Relaxed structures from a DFT study of gaseous SiF2(OSiMe3); name: difluoro(trimethylsiloxo)silicon

They can include metastable forms and fragments. An ion may have rearranged or come apart. Learned potentials proposed many of the starting structures.

The neutral form of SiF2(OSiMe3) (3 C, 2 F, 9 H, 1 O and 2 Si atoms, doublet), relaxed in ωB97X-D3(BJ):
17
pbc="F F F"
Si -2.037 0.052 1.952
F -2.677 -1.217 2.679
F -0.962 0.662 2.974
C -0.327 -0.583 -2.045
Si 0.052 -0.058 -0.302
C 1.489 -1.007 0.404
C 0.349 1.778 -0.188
O -1.301 -0.43 0.61
H -1.198 -0.038 -2.441
H 0.53 -0.382 -2.708
H -0.548 -1.661 -2.092
H 1.301 -2.092 0.378
H 1.676 -0.717 1.45
H 2.407 -0.806 -0.172
H 1.226 2.068 -0.79
H -0.518 2.347 -0.561
H 0.538 2.084 0.853

The cation of SiF2(OSiMe3) (3 C, 2 F, 9 H, 1 O and 2 Si atoms, charge +1, singlet), relaxed in ωB97X-D3(BJ):
17
pbc="F F F"
Si -1.188 -0.545 -1.232
F -0.607 0.44 -2.328
F -2.429 0.171 -0.562
C 0.348 2.315 0.567
Si 0.751 0.564 0.839
C 1.972 -0.043 2.039
C -1.511 -2.231 -1.823
O -0.016 -0.512 -0.024
H -0.724 2.479 0.779
H 0.952 2.984 1.198
H 0.505 2.566 -0.496
H 2.055 -1.138 2.026
H 2.956 0.409 1.819
H 1.687 0.296 3.051
H -1.871 -2.868 -1.001
H -0.598 -2.677 -2.245
H -2.282 -2.21 -2.608

The anion of SiF2(OSiMe3) (3 C, 2 F, 9 H, 1 O and 2 Si atoms, charge -1, singlet), relaxed in ωB97X-D3(BJ):
17
pbc="F F F"
Si -2.342 -0.183 1.814
F -0.931 -0.186 2.755
F -2.444 1.493 1.68
C -0.094 -0.295 -2.115
Si -0.079 -0.166 -0.234
C 1.16 -1.422 0.415
C 0.514 1.551 0.23
O -1.578 -0.488 0.303
H -0.79 0.443 -2.546
H 0.909 -0.113 -2.539
H -0.426 -1.298 -2.432
H 0.865 -2.445 0.126
H 1.183 -1.373 1.515
H 2.176 -1.231 0.028
H 1.522 1.751 -0.175
H -0.182 2.315 -0.151
H 0.539 1.647 1.326

The neutral form of SiF(OSiMe3) (3 C, 1 F, 9 H, 1 O and 2 Si atoms, singlet), relaxed in ωB97X-D3(BJ):
16
pbc="F F F"
Si -0.645 2.793 -1.163
F -0.968 1.794 -2.411
C 1.314 -0.471 -1.052
Si 0.054 0.106 0.192
C -1.586 -0.737 -0.071
C 0.665 -0.138 1.933
O -0.166 1.758 -0.011
H 1.507 -1.55 -0.94
H 0.957 -0.293 -2.079
H 2.271 0.058 -0.922
H -1.956 -0.559 -1.093
H -1.492 -1.825 0.075
H -2.341 -0.365 0.64
H -0.066 0.24 2.665
H 0.833 -1.207 2.141
H 1.616 0.394 2.096

The cation of SiF(OSiMe3) (3 C, 1 F, 9 H, 1 O and 2 Si atoms, charge +1, doublet), relaxed in ωB97X-D3(BJ):
16
pbc="F F F"
Si -1.122 -0.355 -2.813
F -1.761 0.626 -3.837
C 1.642 0.978 0.047
Si 0.087 0 0.197
C 0.334 -1.814 0.444
C -1.22 0.754 1.256
O -0.618 0.119 -1.443
H 2.152 0.994 1.025
H 2.339 0.537 -0.682
H 1.44 2.022 -0.239
H 1.034 -2.24 -0.293
H -0.615 -2.37 0.403
H 0.769 -1.988 1.442
H -2.162 0.186 1.216
H -0.877 0.754 2.304
H -1.421 1.798 0.971

The anion of SiF(OSiMe3) (3 C, 1 F, 9 H, 1 O and 2 Si atoms, charge -1, doublet), relaxed in ωB97X-D3(BJ):
16
pbc="F F F"
Si -0.19 -3.123 -0.513
F 1.397 -2.674 -0.073
C 1.1 0.425 -1.267
Si -0.256 -0.086 -0.073
C 0.431 -0.021 1.674
C -1.645 1.182 -0.196
O -0.876 -1.539 -0.435
H 0.723 0.422 -2.304
H 1.932 -0.293 -1.207
H 1.482 1.436 -1.039
H 1.259 -0.74 1.769
H -0.346 -0.3 2.405
H 0.801 0.988 1.927
H -2.459 0.932 0.504
H -1.285 2.199 0.041
H -2.068 1.194 -1.214
